Relaxed structures from a DFT study of interstitial Cr at the extrinsic stacking fault on (111) in Si (Fd-3m)

They can include metastable forms and reference structures, such as a clean host or a free molecule. Learned potentials proposed many of the starting structures, and made any amorphous part.

A guest at one site (CrSi240, charge +1, net moment 5 μB), relaxed in r2SCAN:
241
Lattice="11.5496 -6.6682 0 0 13.3363 0 0 0 31.4698" pbc="T T T"
Si 11.546 -6.666 2.342
Si 5.771 -3.331 2.341
Si 9.621 -3.332 2.342
Si 3.846 0.002 2.342
Si 7.696 0.002 2.342
Si 11.546 0.002 2.342
Si 1.922 3.336 2.341
Si 5.771 3.337 2.342
Si 9.62 3.336 2.341
Si 3.846 6.671 2.342
Si 7.696 6.671 2.342
Si 1.921 10.005 2.342
Si 7.696 -4.443 3.124
Si 11.547 -4.443 3.124
Si 1.921 -1.109 3.125
Si 5.771 -1.109 3.125
Si 9.621 -1.109 3.125
Si 3.847 2.225 3.125
Si 7.696 2.225 3.125
Si 11.546 2.225 3.124
Si 1.922 5.559 3.124
Si 5.771 5.559 3.125
Si 9.621 5.559 3.124
Si 3.847 8.894 3.124
Si 7.695 -4.442 5.48
Si 11.546 -4.443 5.48
Si 1.921 -1.109 5.482
Si 5.771 -1.109 5.482
Si 9.621 -1.109 5.482
Si 3.846 2.225 5.482
Si 7.696 2.225 5.482
Si 11.545 2.225 5.48
Si 1.921 5.559 5.48
Si 5.771 5.56 5.482
Si 9.62 5.559 5.48
Si 3.846 8.894 5.48
Si 9.621 -5.554 6.26
Si 3.846 -2.22 6.264
Si 7.696 -2.22 6.264
Si 11.547 -2.221 6.264
Si 1.921 1.114 6.264
Si 5.771 1.114 6.266
Si 9.621 1.114 6.264
Si 3.846 4.448 6.264
Si 7.696 4.448 6.264
Si 11.545 4.447 6.264
Si 1.921 7.782 6.26
Si 5.771 7.783 6.264
Si 9.621 -5.554 8.615
Si 3.846 -2.221 8.621
Si 7.696 -2.221 8.621
Si 11.547 -2.221 8.621
Si 1.92 1.114 8.621
Si 5.771 1.114 8.623
Si 9.621 1.114 8.621
Si 3.845 4.448 8.621
Si 7.696 4.448 8.621
Si 11.544 4.447 8.621
Si 1.921 7.782 8.615
Si 5.771 7.784 8.621
Si 11.544 -6.665 9.4
Si 5.771 -3.33 9.406
Si 9.622 -3.333 9.4
Si 3.845 0.002 9.404
Si 7.697 0.002 9.404
Si 11.548 0.003 9.4
Si 1.922 3.336 9.406
Si 5.771 3.338 9.404
Si 9.62 3.336 9.406
Si 3.845 6.672 9.4
Si 7.697 6.672 9.4
Si 1.92 10.003 9.4
Si 5.771 -3.332 11.762
Si 9.622 -3.338 11.753
Si 3.844 0.002 11.76
Si 7.697 0.002 11.76
Si 1.92 3.337 11.762
Si 5.771 3.338 11.76
Si 9.621 3.337 11.762
Si 0.002 6.672 11.753
Si 3.841 6.676 11.753
Si 7.7 6.676 11.753
Si 11.539 6.672 11.754
Si 1.919 9.998 11.753
Si 7.697 -4.441 12.549
Si 11.547 -4.445 12.549
Si 5.771 -1.107 12.546
Si 9.628 -1.113 12.528
Si 3.848 2.224 12.546
Si 7.694 2.224 12.546
Si 11.544 2.223 12.549
Si 1.923 5.559 12.549
Si 5.771 5.568 12.528
Si 9.618 5.559 12.549
Si 3.845 8.895 12.549
Si 1.913 12.223 12.528
Si 7.699 -4.435 14.923
Si 5.771 -1.127 14.919
Si 9.691 -1.149 14.898
Si 0.001 2.219 14.923
Si 3.83 2.235 14.919
Si 7.711 2.234 14.919
Si 11.54 2.219 14.923
Si 1.929 5.558 14.923
Si 5.771 5.641 14.898
Si 9.612 5.558 14.923
Si 3.843 8.901 14.923
Si 1.851 12.187 14.898
Si 9.628 -3.349 15.727
Si 3.751 -0.052 15.686
Si 7.79 -0.052 15.686
Si 1.914 3.34 15.729
Si 9.626 3.34 15.729
Si 5.77 3.446 15.686
Si 0.015 6.673 15.727
Si 3.834 6.686 15.727
Si 7.708 6.686 15.727
Si 11.526 6.673 15.727
Si 1.913 9.987 15.727
Si 5.77 9.998 15.729
Cr 5.77 1.114 16.498
Si 9.624 -3.332 18.079
Si 3.829 -0.007 18.089
Si 7.712 -0.007 18.089
Si 11.548 0 18.079
Si 1.917 3.339 18.079
Si 9.625 3.339 18.079
Si 5.771 3.356 18.089
Si 3.847 6.674 18.079
Si 7.695 6.674 18.079
Si 11.544 6.669 18.079
Si 1.918 10.004 18.079
Si 5.771 10 18.079
Si 9.621 -5.554 18.871
Si 7.694 -2.23 18.871
Si 11.544 -2.219 18.873
Si 1.914 1.121 18.871
Si 9.628 1.121 18.871
Si 11.547 4.449 18.873
Si 3.836 4.451 18.871
Si 7.705 4.451 18.871
Si 1.921 7.782 18.871
Si 5.771 7.78 18.873
Si 3.848 11.107 18.871
Si 5.771 1.114 18.977
Si 9.621 -5.554 21.247
Si 7.696 -2.225 21.247
Si 11.545 -2.22 21.247
Si 1.917 1.117 21.247
Si 9.625 1.117 21.247
Si 11.547 4.449 21.247
Si 3.842 4.45 21.247
Si 7.7 4.45 21.247
Si 1.921 7.782 21.247
Si 5.771 7.781 21.247
Si 3.846 11.112 21.247
Si 5.771 1.114 21.331
Si 11.544 -6.666 22.036
Si 5.771 -3.333 22.038
Si 9.622 -3.332 22.036
Si 3.829 -0.007 22.048
Si 7.713 -0.007 22.048
Si 11.548 0.002 22.036
Si 1.92 3.338 22.038
Si 9.623 3.338 22.038
Si 5.771 3.357 22.048
Si 3.846 6.673 22.036
Si 7.697 6.673 22.036
Si 1.92 10.004 22.036
Si 11.546 -6.665 24.392
Si 5.771 -3.333 24.393
Si 9.621 -3.332 24.392
Si 3.843 0.001 24.402
Si 7.699 0.001 24.402
Si 11.546 0.003 24.392
Si 1.92 3.337 24.393
Si 5.771 3.341 24.402
Si 9.622 3.337 24.393
Si 3.846 6.671 24.392
Si 7.696 6.671 24.392
Si 1.921 10.004 24.392
Si 7.697 -4.443 25.175
Si 11.546 -4.443 25.175
Si 5.771 -1.111 25.177
Si 9.625 -1.111 25.179
Si 3.845 2.226 25.177
Si 7.698 2.226 25.177
Si 11.546 2.225 25.175
Si 1.921 5.56 25.175
Si 5.771 5.564 25.179
Si 9.621 5.56 25.175
Si 3.846 8.893 25.175
Si 1.917 12.225 25.179
Si 7.696 -4.443 27.532
Si 11.546 -4.443 27.532
Si 1.92 -1.11 27.535
Si 5.771 -1.109 27.533
Si 9.622 -1.11 27.535
Si 3.846 2.225 27.533
Si 7.696 2.225 27.533
Si 11.546 2.225 27.532
Si 1.921 5.559 27.532
Si 5.771 5.561 27.535
Si 9.621 5.559 27.532
Si 3.846 8.893 27.532
Si 9.621 -5.554 28.315
Si 3.846 -2.221 28.316
Si 7.697 -2.221 28.316
Si 11.547 -2.221 28.316
Si 1.921 1.114 28.316
Si 5.771 1.114 28.316
Si 9.622 1.114 28.316
Si 3.846 4.448 28.316
Si 7.696 4.448 28.316
Si 11.545 4.447 28.316
Si 1.921 7.782 28.315
Si 5.771 7.783 28.316
Si 9.621 -5.554 30.672
Si 3.846 -2.22 30.672
Si 7.696 -2.22 30.672
Si 11.547 -2.221 30.673
Si 1.921 1.114 30.672
Si 5.771 1.114 30.672
Si 9.621 1.114 30.672
Si 3.846 4.448 30.672
Si 7.696 4.448 30.672
Si 11.545 4.447 30.673
Si 1.921 7.782 30.672
Si 5.771 7.783 30.673
Si 11.546 -6.666 31.455
Si 5.771 -3.331 31.455
Si 9.621 -3.332 31.455
Si 3.846 0.002 31.455
Si 7.696 0.002 31.455
Si 11.546 0.002 31.455
Si 1.922 3.336 31.455
Si 5.771 3.337 31.455
Si 9.621 3.336 31.455
Si 3.846 6.671 31.455
Si 7.696 6.671 31.455
Si 1.921 10.005 31.455
